Relaxed structures from a DFT study of an O vacancy holding one H in amorphous Ga-Zn oxide (Ga:Zn = 2:1)

They can include metastable forms and reference structures, such as a clean host or a free molecule. Learned potentials proposed many of the starting structures, and made any amorphous part.

A periodic cell (Ga48HO95Zn24, charge -1), relaxed in HSE06:
168
Lattice="12.9388 0 0 0 12.9388 0 0 0 12.9388" pbc="T T T"
O 4.66 8.017 0.011
O 1.367 8.767 0.046
Zn 0.414 2.985 0.094
O 7.385 1.009 0.203
Zn 10.062 3.089 0.188
Ga 5.443 4.473 0.242
O 3.791 5.3 0.154
O 9.695 11.961 0.165
O 8.96 4.718 0.473
Zn 3.754 12.753 0.505
O 7.042 9.209 0.862
Ga 8.019 12.302 0.903
O 6.152 5.943 1.12
O 11.866 10.167 1.102
Ga 6.054 10.813 1.068
Ga 10.095 6.039 1.184
Ga 1.016 7.349 1.158
O 5.346 3.046 1.347
Ga 4.412 6.804 1.357
O 1.886 12.452 1.387
O 9.809 7.83 1.53
Ga 6.275 1.51 1.556
Ga 10.596 11.572 1.716
O 10.345 2.066 1.765
O 4.942 0.296 1.904
O 0.54 2.511 1.951
O 2.614 7.094 2.051
Zn 8.302 8.835 2.232
O 12.115 12.588 2.19
Ga 11.949 1.513 2.33
O 12.555 7.496 2.274
Ga 11.266 8.833 2.283
O 10.85 5.129 2.528
O 4.983 10.143 2.508
O 9.009 12.608 2.52
O 9.832 10.15 2.694
Ga 0.836 11.953 2.844
O 2.97 4.177 2.864
Zn 6.635 5.572 2.996
Zn 3.192 10.281 3.069
Zn 4.522 3.241 3.217
Ga 1.255 3.599 3.23
O 4.823 6.631 3.24
O 1.282 10.144 3.183
O 7.143 1.48 3.266
Ga 2.666 5.912 3.498
Zn 9.673 1.832 3.651
O 0.884 5.324 3.652
O 8.301 6.25 3.66
Zn 4.731 12.921 3.826
Ga 9.647 4.996 3.89
Ga 7.809 12.731 3.884
Zn 12.342 6.467 4.039
O 7.485 9.069 3.999
O 11.651 1.718 4.143
O 6.018 4.123 4.067
Ga 5.927 10.012 4.124
O 11.632 9.162 4.176
O 3.325 11.746 4.319
O 6.355 11.794 4.409
O 8.978 3.404 4.512
O 0.818 12.701 4.545
O 4.782 1.784 4.644
Zn 9.979 10.049 4.601
Ga 6.623 2.57 4.735
Ga 0.459 9.296 4.671
O 1.324 2.78 4.871
Ga 4.798 7.173 4.999
O 8.932 0.508 5.134
O 10.837 5.804 5.107
Zn 7.812 7.507 5.074
Ga 0.15 1.339 5.181
O 4.721 9.02 5.181
O 3.171 6.312 5.264
O 0.708 7.587 5.304
Ga 2.227 11.794 5.789
O 6.239 6.748 6.018
O 0.984 10.394 6.061
O 9.22 10.755 6.134
Zn 3.787 1.681 6.289
O 7.12 2.378 6.481
Zn 8.929 3.242 6.469
Ga 1.859 6.695 6.537
O 9.239 7.982 6.457
Ga 1.184 3.551 6.585
Ga 9.89 6.254 6.551
O 2.208 0.52 6.698
O 8.422 5.138 6.745
Ga 9.125 12.532 6.672
O 12.793 2.221 6.857
O 0.601 5.275 7.046
O 2.937 3.266 7.067
Zn 4.132 9.29 7.087
O 3.564 11.098 7.09
Ga 6.794 5.695 7.427
Ga 9.208 9.507 7.502
O 2.397 8.171 7.602
O 10.643 12.777 7.61
Zn 0.856 9.34 7.671
O 4.924 0.891 7.757
O 7.634 12.66 7.792
Ga 6.707 1.346 7.935
O 9.914 2.532 7.902
Ga 11.476 1.498 8.027
O 2.991 5.765 8.147
O 10.654 5.771 8.143
O 5.688 4.482 8.251
Ga 1.574 0.698 8.431
Ga 3.844 4.186 8.369
Ga 12.466 5.998 8.436
O 12.675 7.795 8.445
Ga 4.182 12.249 8.357
O 12.83 0.133 8.548
O 4.868 8.144 8.477
O 7.696 9.808 8.475
O 10.625 10.048 8.562
O 7.573 6.711 8.793
Ga 11.674 11.657 8.838
Ga 3.355 7.309 9.057
Zn 6.619 8.34 9.246
O 0.147 10.344 9.18
Ga 7.28 11.448 9.177
Ga 9.265 6.244 9.347
O 1.611 2.247 9.422
O 2.703 12.556 9.421
O 5.438 11.486 9.498
O 7.183 1.992 9.616
Ga 11.683 8.863 9.572
O 11.631 2.195 9.807
Zn 9.633 3.003 9.765
O 4.092 3.307 10.048
Zn 6.083 3.53 9.994
O 10.1 7.731 9.983
O 12.763 5.257 10.087
Zn 0.179 3.342 10.19
Zn 1.756 10.992 10.17
O 9.053 4.767 10.403
O 11.027 12.202 10.517
O 3.229 9.777 10.558
O 8.019 12.023 10.711
O 2.837 6.834 10.772
Ga 2.784 2.282 10.854
O 6.209 9.167 10.965
Ga 4.884 10.455 10.976
Zn 7.898 0.976 11.213
Ga 11.262 0.956 11.188
O 11.716 9.073 11.409
Zn 9.624 11.156 11.37
O 9.657 1.89 11.501
O 1.756 3.661 11.688
O 6.486 4.368 11.684
Ga 9.933 8.098 11.81
O 0.8 11.37 11.842
Ga 8.078 5.271 11.923
Ga 2.415 5.415 11.896
Ga 12.218 5.55 11.855
O 8.019 7.125 11.929
Zn 3.008 8.466 11.96
H 9.194 9.531 11.973
O 2.705 0.928 12.115
O 12.668 1.15 12.412
O 11.792 3.859 12.358
O 10.866 6.594 12.466
Ga 6.498 8.118 12.464
Ga 12.906 9.899 12.554
Ga 1.13 0 12.694
O 4.798 11.243 12.65
O 0.854 5.994 12.786

A periodic cell (Ga48HO95Zn24, charge +1), relaxed in r2SCAN:
168
Lattice="12.9388 0 0 0 12.9388 0 0 0 12.9388" pbc="T T T"
Zn 0.486 2.988 0.007
Ga 5.606 4.8 0.144
O 3.848 5.431 0.235
O 1.394 8.905 0.217
O 9.965 12.165 0.182
O 7.421 1.246 0.292
O 4.298 8.45 0.304
H 10.847 9.783 0.286
O 8.898 4.851 0.404
Zn 3.839 12.872 0.453
Ga 9.209 0.891 0.593
Zn 10.483 3.687 0.595
O 6.168 6.53 0.647
O 6.974 9.358 0.733
Ga 5.224 9.973 0.841
O 11.642 9.959 0.854
Ga 9.966 6.223 1.133
Ga 1.004 7.435 1.238
O 10.492 1.979 1.424
Ga 4.365 6.954 1.387
O 1.964 12.496 1.361
Ga 6.308 1.859 1.625
O 5.985 3.699 1.563
O 4.847 0.758 1.833
O 0.538 2.477 1.861
O 9.698 7.844 1.881
Ga 10.498 11.714 1.876
Zn 8.22 9.057 2.122
Ga 12.04 1.365 2.205
O 10.748 4.943 2.225
O 2.584 7.143 2.189
O 12.21 12.445 2.169
O 12.512 7.515 2.335
Ga 11.2 8.811 2.428
O 9.205 0.055 2.548
O 4.832 10.025 2.597
O 9.783 10.262 2.728
O 2.938 4.111 2.873
Ga 1.05 11.93 2.874
Zn 6.537 5.107 3.022
O 5.004 6.505 3.117
Ga 1.183 3.525 3.198
O 1.23 10.063 3.192
O 7.076 1.546 3.337
Ga 2.531 5.847 3.494
O 8.189 5.954 3.494
Zn 3.142 9.954 3.46
O 0.772 5.256 3.564
Zn 4.647 12.909 3.627
Ga 9.671 4.86 3.728
Ga 7.8 12.786 3.746
Zn 4.211 3.257 3.855
Zn 9.838 1.605 3.99
O 11.749 1.706 4.004
O 7.531 9.042 3.964
Zn 12.407 6.531 4.131
Ga 5.965 9.979 4.08
O 6.333 11.788 4.106
O 3.208 11.773 4.187
O 11.54 9.178 4.256
O 9.139 3.289 4.49
O 5.832 4.052 4.485
O 0.806 12.674 4.565
Ga 0.391 9.311 4.71
Zn 9.746 9.851 4.672
O 4.706 1.61 4.796
Zn 7.818 7.312 4.832
Ga 6.5 2.417 4.896
O 1.348 2.742 4.856
O 10.793 5.825 4.884
Ga 4.819 7.097 4.87
O 4.617 8.988 5.029
O 8.837 0.37 5.172
Ga 0.166 1.307 5.192
O 3.191 6.246 5.196
O 0.768 7.581 5.266
Ga 2.237 11.828 5.785
O 6.255 6.798 5.937
O 1.033 10.401 6.044
O 9.011 10.661 6.177
O 9.245 7.962 6.275
Zn 8.947 3.235 6.447
Ga 9.903 6.231 6.396
Zn 3.78 1.589 6.483
Ga 1.926 6.68 6.548
O 7.177 2.287 6.564
Ga 1.178 3.507 6.589
O 8.42 5.122 6.578
Ga 9.09 12.416 6.721
O 2.141 0.519 6.753
O 12.741 2.198 6.837
O 0.63 5.248 6.964
Zn 4.185 9.278 7.023
O 3.664 11.123 6.986
O 2.947 3.262 7.058
Ga 6.816 5.692 7.321
O 2.49 8.209 7.532
Ga 9.19 9.381 7.508
O 10.691 12.705 7.51
Zn 0.948 9.349 7.636
O 4.972 0.86 7.886
O 9.845 2.423 7.88
O 7.671 12.588 7.929
Ga 6.77 1.282 8.026
Ga 11.433 1.452 8.05
O 10.704 5.716 7.964
O 2.992 5.823 8.13
O 5.703 4.497 8.176
Ga 3.854 4.239 8.327
O 12.786 7.754 8.269
Ga 12.502 5.971 8.361
O 4.937 8.15 8.422
O 10.706 9.951 8.398
Ga 4.207 12.189 8.374
Ga 1.521 0.708 8.507
O 7.769 9.674 8.622
O 12.772 0.156 8.688
O 7.656 6.652 8.702
Ga 11.641 11.599 8.809
Ga 3.401 7.382 9.055
O 0.183 10.357 9.088
Ga 9.37 6.187 9.227
Zn 6.65 8.206 9.293
Ga 7.322 11.324 9.267
Ga 11.79 8.8 9.418
O 2.713 12.543 9.405
O 1.489 2.299 9.468
O 5.448 11.345 9.481
O 7.277 2.023 9.677
Zn 9.492 2.837 9.77
O 10.234 7.67 9.845
O 11.453 2.138 9.879
Zn 6.092 3.565 9.923
O 4.107 3.327 9.982
O 12.746 5.309 10.059
Zn 1.736 10.997 10.099
Zn 12.904 3.36 10.26
O 9.17 4.695 10.289
O 3.157 9.688 10.431
O 10.939 12.035 10.497
Ga 2.767 2.364 10.817
O 2.926 6.867 10.79
Ga 4.826 10.321 10.901
O 7.939 11.884 10.865
O 6.014 8.889 11.033
Zn 7.762 0.83 11.206
Ga 11.242 0.769 11.204
O 12.088 8.816 11.227
O 6.52 4.527 11.534
Ga 9.939 8.334 11.601
Zn 9.544 10.948 11.557
O 9.594 1.567 11.684
O 1.852 3.738 11.739
Ga 8.201 5.293 11.736
O 8.218 7.169 11.72
Ga 12.25 5.79 11.825
O 0.818 11.401 11.792
Ga 2.461 5.481 11.943
Zn 2.836 8.498 11.925
O 2.732 0.976 12.062
O 11.928 4.017 12.281
O 12.689 1.144 12.384
Ga 0.051 9.865 12.385
O 10.868 6.785 12.509
Ga 6.716 7.949 12.47
O 4.699 11.238 12.561
Ga 1.187 0.021 12.668
O 0.906 6.152 12.785

A periodic cell (Ga48HO95Zn24, charge +1), relaxed in HSE06:
168
Lattice="12.9388 0 0 0 12.9388 0 0 0 12.9388" pbc="T T T"
Zn 0.492 2.982 0.01
Ga 5.612 4.802 0.142
O 3.857 5.429 0.223
O 1.385 8.884 0.201
O 9.941 12.162 0.194
O 7.426 1.252 0.296
O 4.295 8.453 0.315
H 10.853 9.793 0.29
O 8.91 4.864 0.392
Zn 3.843 12.883 0.456
Ga 9.21 0.897 0.583
Zn 10.487 3.695 0.602
O 6.162 6.532 0.635
O 6.979 9.346 0.739
Ga 5.237 9.962 0.847
O 11.647 9.957 0.852
Ga 9.976 6.229 1.122
Ga 1.003 7.421 1.226
O 10.489 1.98 1.416
Ga 4.365 6.949 1.381
O 1.942 12.501 1.362
Ga 6.314 1.862 1.628
O 5.992 3.698 1.554
O 4.849 0.771 1.836
O 0.516 2.488 1.872
O 9.709 7.845 1.874
Ga 10.468 11.725 1.884
Zn 8.226 9.048 2.132
Ga 12.021 1.38 2.217
O 10.737 4.953 2.224
O 2.581 7.123 2.17
O 12.177 12.46 2.168
O 12.521 7.523 2.331
Ga 11.206 8.814 2.416
O 9.2 0.065 2.557
O 4.838 10.011 2.6
O 9.79 10.263 2.73
Ga 0.984 11.943 2.847
O 2.928 4.108 2.875
Zn 6.537 5.111 3.029
O 4.997 6.506 3.113
Ga 1.177 3.532 3.2
O 1.218 10.094 3.183
O 7.065 1.544 3.347
Zn 3.128 10.027 3.391
Ga 2.534 5.846 3.485
O 8.188 5.955 3.51
O 0.776 5.26 3.566
Zn 4.668 12.916 3.638
Ga 9.673 4.873 3.733
Zn 4.208 3.254 3.845
Ga 7.801 12.793 3.751
Zn 9.841 1.604 4.022
O 11.753 1.679 4.018
O 7.525 9.039 3.963
Zn 12.412 6.536 4.13
Ga 5.961 9.975 4.093
O 6.349 11.778 4.093
O 11.552 9.184 4.24
O 3.276 11.755 4.249
O 9.165 3.299 4.495
O 5.827 4.041 4.473
O 0.843 12.687 4.538
Ga 0.397 9.317 4.699
Zn 9.766 9.852 4.674
O 4.696 1.616 4.803
Zn 7.808 7.319 4.847
Ga 6.48 2.412 4.902
O 1.336 2.756 4.857
O 10.792 5.838 4.887
Ga 4.821 7.096 4.868
O 4.664 8.974 5.062
O 8.837 0.359 5.177
Ga 0.187 1.302 5.192
O 3.185 6.259 5.182
O 0.768 7.593 5.266
Ga 2.25 11.813 5.792
O 6.248 6.766 5.934
O 1.027 10.403 6.033
O 9.033 10.659 6.179
O 9.244 7.96 6.288
Zn 8.933 3.24 6.448
Ga 9.904 6.234 6.398
Zn 3.767 1.575 6.488
Ga 1.924 6.68 6.537
O 7.171 2.274 6.559
Ga 1.173 3.51 6.591
O 8.426 5.128 6.596
Ga 9.089 12.411 6.726
O 2.127 0.505 6.75
O 12.75 2.191 6.835
O 0.634 5.251 6.971
Zn 4.187 9.267 7.028
O 3.638 11.105 7.029
O 2.936 3.25 7.063
Ga 6.817 5.69 7.33
O 2.482 8.189 7.538
Ga 9.191 9.383 7.512
O 10.678 12.706 7.525
Zn 0.944 9.344 7.625
O 4.969 0.839 7.876
O 9.858 2.434 7.872
O 7.665 12.583 7.921
Ga 6.761 1.272 8.021
Ga 11.432 1.45 8.042
O 10.704 5.732 7.966
O 3.001 5.805 8.115
O 5.703 4.493 8.178
Ga 3.859 4.224 8.319
O 12.777 7.756 8.273
Ga 12.498 5.977 8.361
O 4.925 8.141 8.438
O 10.7 9.956 8.408
Ga 4.198 12.183 8.392
Ga 1.512 0.705 8.503
O 7.762 9.681 8.611
O 12.766 0.157 8.674
O 7.652 6.654 8.707
Ga 11.639 11.602 8.816
Ga 3.4 7.351 9.045
O 0.183 10.361 9.077
Ga 9.366 6.196 9.225
Zn 6.643 8.214 9.293
Ga 7.315 11.325 9.26
Ga 11.788 8.807 9.416
O 2.704 12.554 9.407
O 1.488 2.288 9.473
O 5.447 11.352 9.497
O 7.256 2.011 9.669
Zn 9.511 2.854 9.755
O 10.234 7.671 9.845
O 11.455 2.137 9.871
Zn 6.085 3.559 9.929
O 4.102 3.312 9.971
O 12.738 5.303 10.053
Zn 1.732 11.001 10.104
Zn 12.909 3.356 10.25
O 9.163 4.702 10.281
O 3.165 9.719 10.464
O 10.951 12.044 10.502
Ga 2.765 2.359 10.815
O 2.922 6.857 10.782
O 7.94 11.89 10.847
Ga 4.835 10.332 10.921
O 6.016 8.895 11.045
Zn 7.762 0.833 11.2
Ga 11.246 0.778 11.196
O 12.084 8.829 11.22
O 6.525 4.523 11.538
Ga 9.95 8.329 11.601
Zn 9.54 10.962 11.553
O 9.597 1.558 11.681
O 1.861 3.733 11.74
Ga 8.201 5.293 11.731
O 8.221 7.163 11.719
Ga 12.256 5.776 11.82
O 0.819 11.394 11.802
Ga 2.465 5.475 11.942
Zn 2.845 8.493 11.919
O 2.733 0.974 12.062
O 11.935 4.012 12.286
O 12.7 1.143 12.366
Ga 0.05 9.859 12.385
O 10.883 6.779 12.502
Ga 6.728 7.95 12.469
O 4.72 11.24 12.584
Ga 1.19 0.018 12.658
O 0.908 6.141 12.776

A periodic cell (Ga48HO95Zn24, charge +1), relaxed in r2SCAN:
168
Lattice="12.9388 0 0 0 12.9388 0 0 0 12.9388" pbc="T T T"
Zn 0.396 2.956 0.049
O 7.384 1.195 0.121
Ga 5.452 4.666 0.15
O 3.761 5.447 0.216
O 1.308 8.839 0.199
O 4.345 8.365 0.296
O 8.799 4.789 0.431
Zn 3.76 12.771 0.461
Ga 9.127 0.787 0.576
Zn 10.334 3.565 0.614
O 6.128 6.328 0.835
H 9.653 8.407 0.751
O 6.948 9.252 0.831
Ga 5.221 9.934 0.872
O 11.726 10.086 1.024
Ga 9.943 6.132 1.068
Ga 0.916 7.374 1.229
O 5.465 3.294 1.342
Ga 4.246 6.911 1.427
O 1.867 12.436 1.381
Ga 6.254 1.633 1.479
O 10.296 1.916 1.556
O 9.622 7.913 1.606
Ga 10.525 11.534 1.608
O 4.897 0.458 1.819
O 0.41 2.488 1.922
O 8.916 12.543 2.112
O 2.479 7.105 2.208
O 12.042 12.501 2.244
Ga 11.888 1.406 2.316
O 10.65 4.935 2.257
O 12.393 7.434 2.318
Zn 8.124 9.164 2.314
Ga 11.324 8.924 2.422
O 4.784 10.009 2.619
O 9.813 10.167 2.754
Ga 0.811 11.932 2.82
O 2.881 4.174 2.853
Zn 6.623 5.645 2.931
O 7.164 1.528 3.161
Zn 4.51 3.359 3.199
Ga 1.183 3.506 3.228
O 4.938 6.684 3.168
O 1.166 10.101 3.191
Zn 3.05 10.187 3.268
O 8.322 6.256 3.536
Ga 2.455 5.853 3.575
Ga 7.84 12.758 3.568
Zn 4.711 0.04 3.719
O 0.718 5.216 3.686
Ga 9.611 4.943 3.785
O 6.063 4.167 4.023
O 11.767 1.72 4.138
O 7.383 9.086 4.054
Zn 12.38 6.54 4.189
Ga 5.844 10.074 4.18
O 6.37 11.84 4.159
O 11.605 9.176 4.285
Zn 9.922 1.791 4.408
O 3.403 11.739 4.357
O 0.858 12.653 4.521
O 4.777 1.829 4.595
O 8.989 3.392 4.563
Ga 6.628 2.569 4.662
Zn 9.93 10.025 4.699
Ga 0.448 9.314 4.761
O 1.387 2.722 4.876
Ga 4.769 7.181 4.947
O 8.986 0.232 4.968
O 10.795 5.785 4.966
Zn 7.796 7.465 5.019
O 3.175 6.256 5.245
O 4.64 9.032 5.191
Ga 0.271 1.263 5.262
O 0.781 7.577 5.285
Ga 2.279 11.805 5.813
O 6.214 6.766 5.975
O 1.027 10.421 6.086
Zn 3.772 1.696 6.244
O 9.028 10.643 6.173
O 7.177 2.253 6.39
O 9.237 7.937 6.373
Ga 9.894 6.215 6.465
Zn 8.85 3.304 6.601
Ga 1.167 3.534 6.581
Ga 1.918 6.671 6.603
Ga 9.045 12.421 6.641
O 2.136 0.56 6.669
O 8.373 5.163 6.666
O 12.743 2.229 6.851
O 0.613 5.261 6.996
O 2.917 3.25 7.082
Zn 4.209 9.285 7.131
O 3.575 11.09 7.115
Ga 6.755 5.727 7.406
Ga 9.191 9.386 7.537
O 10.624 12.742 7.465
O 2.501 8.19 7.575
O 4.896 0.874 7.722
Zn 1.008 9.367 7.687
O 7.592 12.592 7.799
Ga 6.684 1.298 7.88
O 9.865 2.483 7.938
Ga 11.43 1.448 8.043
O 10.687 5.694 8.029
O 5.67 4.458 8.186
O 2.977 5.801 8.178
O 12.821 7.727 8.339
O 10.747 9.945 8.343
Ga 1.537 0.723 8.443
Ga 3.818 4.201 8.36
Ga 12.488 5.952 8.409
Ga 4.186 12.241 8.386
O 12.798 0.108 8.489
O 4.941 8.127 8.517
O 7.747 9.692 8.615
Ga 11.65 11.602 8.72
O 7.611 6.645 8.792
Ga 3.387 7.357 9.105
O 0.191 10.35 9.109
Ga 7.294 11.367 9.199
Ga 9.338 6.183 9.278
Zn 6.667 8.224 9.392
Ga 11.817 8.826 9.421
O 2.692 12.585 9.421
O 1.496 2.263 9.464
O 5.429 11.374 9.492
O 7.146 1.969 9.562
O 10.193 7.706 9.81
O 11.511 2.039 9.892
Zn 9.638 2.861 9.872
Zn 6.043 3.504 9.938
O 4.057 3.311 10.03
O 12.706 5.231 10.091
Zn 1.728 11.019 10.141
Zn 12.932 3.286 10.248
O 9.139 4.689 10.338
O 10.935 12.03 10.379
O 3.141 9.687 10.46
Ga 2.732 2.312 10.849
O 2.842 6.86 10.82
O 7.97 11.922 10.771
Ga 4.824 10.3 10.902
Zn 7.757 0.873 11.082
O 6.018 8.885 11.114
Ga 11.176 0.679 11.284
O 11.962 8.894 11.257
Zn 9.565 10.969 11.445
Ga 9.973 8.406 11.542
O 9.571 1.643 11.64
O 6.427 4.477 11.559
O 1.766 3.686 11.749
Ga 8.097 5.246 11.755
Ga 12.173 5.689 11.841
O 8.102 7.099 11.78
O 0.769 11.369 11.817
Ga 2.367 5.446 11.934
Zn 2.796 8.502 11.954
O 2.69 0.931 12.101
O 12.648 1.129 12.406
O 11.802 3.959 12.361
O 10.809 6.743 12.465
Ga 12.863 9.889 12.498
Ga 6.624 7.855 12.571
O 4.666 11.166 12.579
Ga 1.126 12.935 12.681
O 0.814 6.077 12.802
O 10.19 12.294 12.872

A periodic cell (Ga48HO95Zn24, charge +1), relaxed in HSE06:
168
Lattice="12.9388 0 0 0 12.9388 0 0 0 12.9388" pbc="T T T"
O 7.399 1.206 0.148
Zn 0.401 2.95 0.05
Ga 5.476 4.695 0.149
O 3.769 5.435 0.212
O 1.283 8.821 0.184
O 4.285 8.401 0.323
O 8.819 4.802 0.416
Zn 3.778 12.788 0.449
Ga 9.14 0.789 0.585
Zn 10.351 3.58 0.637
O 6.109 6.386 0.761
H 9.669 8.414 0.759
O 6.949 9.254 0.816
Ga 5.223 9.925 0.864
O 11.724 10.089 1.023
Ga 9.952 6.143 1.051
Ga 0.925 7.367 1.227
O 5.539 3.357 1.383
Ga 4.266 6.916 1.406
O 1.872 12.449 1.376
Ga 6.275 1.669 1.496
O 10.316 1.916 1.546
O 9.636 7.916 1.603
Ga 10.53 11.537 1.614
O 4.879 0.536 1.811
O 0.403 2.491 1.928
O 8.937 12.568 2.142
O 2.492 7.085 2.195
O 12.054 12.498 2.238
Ga 11.895 1.396 2.32
O 10.649 4.958 2.252
O 12.41 7.449 2.322
Zn 8.127 9.163 2.302
Ga 11.335 8.931 2.417
O 4.798 10.03 2.611
O 9.814 10.17 2.745
Ga 0.825 11.937 2.815
O 2.874 4.15 2.855
Zn 6.61 5.576 3.081
O 7.147 1.531 3.196
Zn 4.493 3.323 3.198
Ga 1.174 3.503 3.232
O 4.947 6.652 3.156
O 1.178 10.109 3.187
Zn 3.063 10.181 3.265
Ga 2.468 5.837 3.554
O 8.313 6.234 3.561
Ga 7.842 12.765 3.579
Zn 4.705 0.016 3.691
O 0.729 5.217 3.677
Ga 9.638 4.957 3.793
O 7.38 9.083 4.038
O 11.769 1.688 4.138
O 6.001 4.114 4.12
O 6.374 11.835 4.143
Zn 12.4 6.546 4.188
Ga 5.85 10.071 4.169
O 11.619 9.205 4.269
Zn 9.925 1.782 4.409
O 3.394 11.732 4.352
O 0.865 12.657 4.514
O 4.736 1.782 4.611
O 9.063 3.41 4.583
Ga 6.546 2.5 4.715
Ga 0.456 9.322 4.747
Zn 9.955 10.06 4.689
O 1.365 2.731 4.881
Ga 4.766 7.178 4.931
O 8.976 0.235 4.984
O 10.8 5.828 4.965
Zn 7.8 7.484 5.028
O 3.167 6.272 5.223
O 4.651 9.023 5.178
Ga 0.272 1.259 5.261
O 0.777 7.592 5.293
Ga 2.277 11.8 5.808
O 6.209 6.75 5.955
O 1.031 10.419 6.076
O 9.044 10.647 6.17
Zn 3.747 1.676 6.271
O 7.171 2.229 6.41
O 9.227 7.936 6.389
Ga 9.893 6.221 6.465
Zn 8.838 3.307 6.595
Ga 1.156 3.531 6.586
Ga 1.917 6.671 6.591
O 2.116 0.546 6.673
O 8.376 5.17 6.675
Ga 9.04 12.419 6.652
O 12.74 2.222 6.85
O 0.616 5.261 7.005
O 2.906 3.248 7.082
Zn 4.19 9.279 7.118
O 3.58 11.09 7.104
Ga 6.754 5.727 7.399
Ga 9.189 9.394 7.535
O 10.609 12.744 7.481
O 2.487 8.179 7.578
O 4.891 0.853 7.729
Zn 0.985 9.355 7.67
O 7.588 12.582 7.805
Ga 6.673 1.28 7.901
O 9.863 2.487 7.935
Ga 11.421 1.449 8.04
O 10.684 5.706 8.027
O 5.668 4.463 8.182
O 2.986 5.797 8.157
Ga 3.821 4.2 8.346
O 12.806 7.73 8.34
Ga 1.522 0.709 8.445
Ga 12.481 5.958 8.409
O 10.735 9.952 8.351
Ga 4.177 12.225 8.39
O 12.782 0.11 8.485
O 4.923 8.127 8.511
O 7.742 9.697 8.607
Ga 11.639 11.606 8.733
O 7.602 6.647 8.786
Ga 3.382 7.341 9.095
O 0.182 10.352 9.096
Ga 7.284 11.362 9.203
Ga 9.329 6.192 9.27
Zn 6.651 8.231 9.374
Ga 11.808 8.833 9.416
O 2.678 12.57 9.407
O 1.498 2.25 9.461
O 5.422 11.366 9.495
O 7.112 1.951 9.576
O 10.195 7.704 9.804
O 11.516 2.047 9.886
Zn 9.653 2.871 9.868
Zn 6.032 3.507 9.939
O 4.048 3.312 10.015
O 12.7 5.231 10.086
Zn 1.715 11.01 10.145
Zn 0.005 3.289 10.235
O 9.135 4.694 10.322
O 10.939 12.039 10.391
O 3.142 9.703 10.478
Ga 2.731 2.314 10.841
O 2.843 6.848 10.81
O 7.959 11.92 10.769
Ga 4.823 10.303 10.914
Zn 7.755 0.87 11.095
O 6.003 8.874 11.115
O 11.956 8.907 11.245
Ga 11.183 0.694 11.272
Ga 9.981 8.396 11.535
Zn 9.554 10.979 11.456
O 9.573 1.631 11.631
O 6.443 4.465 11.564
O 1.77 3.686 11.742
Ga 8.108 5.242 11.746
Ga 12.188 5.682 11.841
O 8.13 7.093 11.761
O 0.77 11.362 11.828
Ga 2.377 5.442 11.936
Zn 2.784 8.498 11.947
O 2.694 0.931 12.085
O 12.661 1.124 12.389
O 11.813 3.963 12.37
O 10.834 6.746 12.463
Ga 6.664 7.862 12.547
Ga 12.852 9.886 12.496
O 4.693 11.179 12.584
Ga 1.134 12.932 12.674
O 0.826 6.071 12.799
O 10.175 12.288 12.889
